Relaxed structures: F-43m InP(111)B on R-3m Sb2Te2Se(0001)

4 cells of InP(111)B on 4 of Sb2Te2Se(0001), with [1-10] along [1-210]; the film is strained by +0.9% and +0.9% in the plane and −0.5% along its normal. The learned potential PET-MAD placed the film on the substrate, for up to three pairs of terminations. DFT then relaxed up to 6 Å on each side of the interface, with the rest of the substrate held and the rest of the film rigid, and the same atoms of each slab alone.

The interface (28 In, 28 P, 24 Sb, 12 Se and 24 Te atoms), relaxed in r2SCAN+rVV10:
116
Lattice="8.3982 0 0 -4.1991 7.273 0 0 0 64.8" pbc="T T F"
Te -2.095 3.635 6.755
Te 2.104 3.635 6.755
Te -4.194 7.272 6.755
Te 0.005 7.272 6.755
Sb 2.103 1.214 8.479
Sb 6.302 1.214 8.479
Sb 0.004 4.85 8.479
Sb 4.203 4.85 8.479
Se 0.006 2.427 10.275
Se 4.205 2.427 10.275
Se -2.094 6.063 10.275
Se 2.105 6.063 10.275
Sb 0 0 12.069
Sb 4.199 0 12.069
Sb -2.1 3.636 12.069
Sb 2.099 3.636 12.069
Te 2.099 1.212 13.803
Te 6.299 1.212 13.803
Te 0 4.849 13.803
Te 4.199 4.849 13.803
Te 0 2.424 16.912
Te 4.199 2.424 16.912
Te -2.1 6.061 16.912
Te 2.099 6.061 16.912
Sb 0 0 18.647
Sb 4.199 0 18.647
Sb -2.099 3.636 18.647
Sb 2.099 3.636 18.647
Se 2.099 1.212 20.428
Se 6.299 1.212 20.428
Se 0 4.849 20.428
Se 4.199 4.849 20.428
Sb 0 2.424 22.209
Sb 4.199 2.424 22.209
Sb -2.1 6.061 22.209
Sb 2.099 6.061 22.209
Te 0 0 23.944
Te 4.199 0 23.944
Te -2.099 3.636 23.944
Te 2.099 3.636 23.944
Te 2.099 1.212 27.053
Te 6.299 1.212 27.053
Te 0 4.849 27.053
Te 4.199 4.849 27.053
Sb 0 2.424 28.787
Sb 4.199 2.424 28.787
Sb -2.1 6.061 28.787
Sb 2.099 6.061 28.787
Se 4.197 0 30.546
Se 2.102 3.635 30.581
Se 6.297 3.636 30.581
Se -4.197 7.27 30.581
Sb 0.012 4.804 32.35
Sb 2.087 1.217 32.363
Sb 6.34 1.22 32.353
Sb 4.215 4.837 32.356
Te -0.005 2.425 34.127
Te 4.198 2.398 34.11
Te -2.078 6.072 34.108
Te 2.069 6.076 34.105
In 4.177 4.869 36.223
P 4.203 0.006 37.32
P 6.16 3.724 37.55
P 2.224 3.714 37.568
P 4.202 7.139 37.566
In -0.01 2.439 38.078
In 4.199 2.268 38.477
In -1.958 6.15 38.477
In 1.961 6.15 38.483
P 0.01 2.427 40.767
P 4.211 2.419 41.005
P -2.082 6.065 41.004
P 2.105 6.066 41.009
In 2.111 1.213 41.772
In 6.311 1.213 41.772
In 0.012 4.85 41.772
In 4.211 4.85 41.772
P 2.111 1.213 44.323
P 6.311 1.213 44.323
P 0.012 4.85 44.323
P 4.211 4.85 44.323
In 0.012 0.001 45.153
In 4.211 0.001 45.153
In -2.087 3.638 45.153
In 2.111 3.638 45.153
P 0.012 0.001 47.705
P 4.211 0.001 47.705
P -2.088 3.638 47.705
P 2.111 3.638 47.705
In 0.012 2.425 48.534
In 4.211 2.425 48.534
In -2.087 6.062 48.534
In 2.112 6.062 48.534
P 0.012 2.425 51.086
P 4.211 2.425 51.086
P -2.088 6.062 51.086
P 2.112 6.062 51.086
In 2.111 1.213 51.915
In 6.311 1.213 51.915
In 0.012 4.85 51.915
In 4.211 4.85 51.915
P 2.118 1.205 54.461
P 6.317 1.212 54.473
P 0.014 4.853 54.459
P 4.225 4.852 54.46
In 2.119 3.637 55.246
In -2.079 3.655 55.324
In -4.166 7.264 55.326
In 0.003 7.264 55.327
P 2.123 3.634 57.857
P -2.074 3.906 57.913
P -3.941 7.136 57.915
P -0.211 7.141 57.917
In -0.131 2.334 58.028
In 4.377 2.338 58.027
In 2.121 6.236 58.023

The strained slab of F-43m InP(111)B alone (28 In and 28 P atoms), relaxed in r2SCAN+rVV10:
56
Lattice="8.3982 0 0 -4.1991 7.273 0 0 0 35.84" pbc="T T F"
In 4.193 4.86 7.066
P 4.21 0.003 8.071
P 2.227 3.708 8.344
P 6.174 3.717 8.334
P 4.209 7.139 8.342
In -0.001 2.433 8.823
In 4.205 2.242 9.239
In -1.931 6.16 9.239
In 1.947 6.158 9.243
P 0.01 2.425 11.517
P 4.212 2.422 11.764
P -2.085 6.061 11.764
P 2.11 6.062 11.768
In 2.112 1.212 12.525
In 6.311 1.212 12.525
In 0.013 4.848 12.525
In 4.212 4.848 12.525
P 2.112 1.212 15.077
P 6.311 1.212 15.077
P 0.013 4.848 15.077
P 4.212 4.848 15.077
In 0.013 0 15.907
In 4.212 0 15.907
In -2.087 3.636 15.907
In 2.112 3.636 15.907
P 0.013 0 18.458
P 4.212 0 18.458
P -2.087 3.636 18.458
P 2.112 3.636 18.458
In 0.013 2.424 19.288
In 4.212 2.424 19.288
In -2.087 6.06 19.288
In 2.112 6.06 19.288
P 0.013 2.424 21.84
P 4.212 2.424 21.84
P -2.087 6.06 21.84
P 2.112 6.06 21.84
In 2.112 1.212 22.669
In 6.311 1.212 22.669
In 0.013 4.848 22.669
In 4.212 4.848 22.669
P 2.119 1.204 25.214
P 6.318 1.211 25.226
P 0.015 4.851 25.213
P 4.225 4.85 25.213
In 2.12 3.635 26
In -2.078 3.653 26.078
In -4.165 7.263 26.079
In 0.004 7.263 26.081
P 2.124 3.632 28.611
P -2.074 3.904 28.667
P -3.94 7.135 28.669
P -0.211 7.139 28.671
In -0.131 2.333 28.781
In 4.378 2.337 28.781
In 2.121 6.234 28.777

The interface (28 In, 28 P, 24 Sb, 12 Se and 24 Te atoms), relaxed in r2SCAN+rVV10:
116
Lattice="8.3982 0 0 -4.1991 7.273 0 0 0 67.2" pbc="T T F"
Te -2.095 3.635 6.918
Te 2.104 3.635 6.918
Te -4.194 7.272 6.918
Te 0.005 7.272 6.918
Sb 2.103 1.214 8.642
Sb 6.302 1.214 8.642
Sb 0.004 4.85 8.642
Sb 4.203 4.85 8.642
Se 0.006 2.427 10.438
Se 4.205 2.427 10.438
Se -2.094 6.063 10.438
Se 2.105 6.063 10.438
Sb 0 0 12.232
Sb 4.199 0 12.232
Sb -2.1 3.636 12.232
Sb 2.099 3.636 12.232
Te 2.099 1.212 13.966
Te 6.299 1.212 13.966
Te 0 4.849 13.966
Te 4.199 4.849 13.966
Te 0 2.424 17.075
Te 4.199 2.424 17.075
Te -2.1 6.061 17.075
Te 2.099 6.061 17.075
Sb 0 0 18.809
Sb 4.199 0 18.809
Sb -2.099 3.636 18.809
Sb 2.099 3.636 18.809
Se 2.099 1.212 20.591
Se 6.299 1.212 20.591
Se 0 4.849 20.591
Se 4.199 4.849 20.591
Sb 0 2.424 22.372
Sb 4.199 2.424 22.372
Sb -2.1 6.061 22.372
Sb 2.099 6.061 22.372
Te 0 0 24.107
Te 4.199 0 24.107
Te -2.099 3.636 24.107
Te 2.099 3.636 24.107
Te 2.099 1.212 27.215
Te 6.299 1.212 27.215
Te 0 4.849 27.215
Te 4.199 4.849 27.215
Sb 0 2.424 28.95
Sb 4.199 2.424 28.95
Sb -2.1 6.061 28.95
Sb 2.099 6.061 28.95
Se 0.021 0.02 30.733
Se 4.163 0.019 30.74
Se 2.091 3.606 30.733
Se 6.294 3.637 30.716
Sb 2.106 1.204 32.531
Sb 6.306 1.221 32.547
Sb -0.007 4.832 32.547
Sb 4.209 4.839 32.533
Te -0.033 2.441 34.278
Te 4.211 2.449 34.272
Te -2.117 6.033 34.271
Te 2.089 6.063 34.258
P 2.044 3.729 37.181
P 0.013 7.256 37.182
P 4.085 7.264 37.18
In 0.358 2.21 38.263
In 3.744 2.213 38.253
In 2.05 6.082 38.253
In -2.152 6.548 38.253
P -0.082 2.463 40.773
P 4.174 2.46 40.769
P -2.151 6.051 40.769
P 2.05 6.081 40.806
In 2.046 1.235 41.606
In 6.245 1.213 41.611
In -0.035 4.883 41.611
In 4.131 4.879 41.611
P 2.056 1.23 44.165
P 6.255 1.23 44.165
P -0.044 4.866 44.165
P 4.156 4.866 44.165
In 4.155 0.017 44.995
In 8.355 0.017 44.995
In 2.056 3.654 44.995
In 6.255 3.654 44.995
P 4.155 0.017 47.547
P 8.355 0.017 47.547
P 2.056 3.654 47.547
P 6.255 3.654 47.547
In -0.044 2.442 48.376
In 4.155 2.442 48.376
In -2.143 6.078 48.376
In 2.056 6.078 48.376
P -0.044 2.442 50.928
P 4.155 2.442 50.928
P -2.143 6.078 50.928
P 2.056 6.078 50.928
In 2.056 1.229 51.757
In 6.255 1.229 51.757
In -0.043 4.866 51.757
In 4.155 4.866 51.757
P 2.056 1.23 54.309
P 6.255 1.23 54.309
P -0.044 4.866 54.309
P 4.156 4.866 54.309
In 4.158 0.016 55.045
In 8.352 0.018 55.044
In 2.055 3.656 55.048
In 6.255 3.656 55.389
P 4.151 0.017 57.575
P 8.369 0.025 57.575
P 2.059 3.651 57.578
In 2.063 6.083 57.846
P 6.255 3.652 58.155
In 0.169 2.324 58.723
In 3.945 2.318 58.719
In -2.141 6.319 58.727
P 2.058 1.231 60.28

The strained slab of F-43m InP(111)B alone (28 In and 28 P atoms), relaxed in r2SCAN+rVV10:
56
Lattice="8.3982 0 0 -4.1991 7.273 0 0 0 38.4" pbc="T T F"
P 2.037 3.728 7.662
P 0.009 7.255 7.658
P 4.079 7.262 7.66
In 0.372 2.196 8.736
In 3.71 2.196 8.729
In 2.044 6.081 8.732
In -2.157 6.578 8.73
P -0.088 2.462 11.241
P 4.177 2.46 11.236
P -2.153 6.043 11.237
P 2.046 6.079 11.285
In 2.044 1.232 12.073
In 6.243 1.209 12.081
In -0.036 4.879 12.08
In 4.127 4.877 12.08
P 2.053 1.224 14.634
P 6.253 1.224 14.634
P -0.046 4.86 14.634
P 4.153 4.86 14.634
In 4.153 0.011 15.463
In 8.352 0.011 15.463
In 2.054 3.648 15.463
In 6.253 3.648 15.463
P 4.153 0.011 18.015
P 8.352 0.011 18.015
P 2.054 3.648 18.015
P 6.253 3.648 18.015
In -0.046 2.436 18.845
In 4.153 2.436 18.845
In -2.146 6.072 18.845
In 2.053 6.072 18.845
P -0.046 2.436 21.396
P 4.153 2.436 21.396
P -2.146 6.072 21.396
P 2.053 6.072 21.396
In 2.054 1.224 22.226
In 6.253 1.224 22.226
In -0.046 4.86 22.226
In 4.153 4.86 22.226
P 2.053 1.224 24.778
P 6.253 1.224 24.778
P -0.046 4.86 24.778
P 4.153 4.86 24.778
In 4.155 0.01 25.514
In 8.35 0.012 25.512
In 2.053 3.651 25.517
In 6.253 3.651 25.858
P 4.149 0.012 28.044
P 8.366 0.019 28.044
P 2.057 3.645 28.047
In 2.06 6.078 28.315
P 6.253 3.646 28.623
In 0.167 2.319 29.192
In 3.943 2.312 29.187
In -2.144 6.313 29.195
P 2.056 1.225 30.748
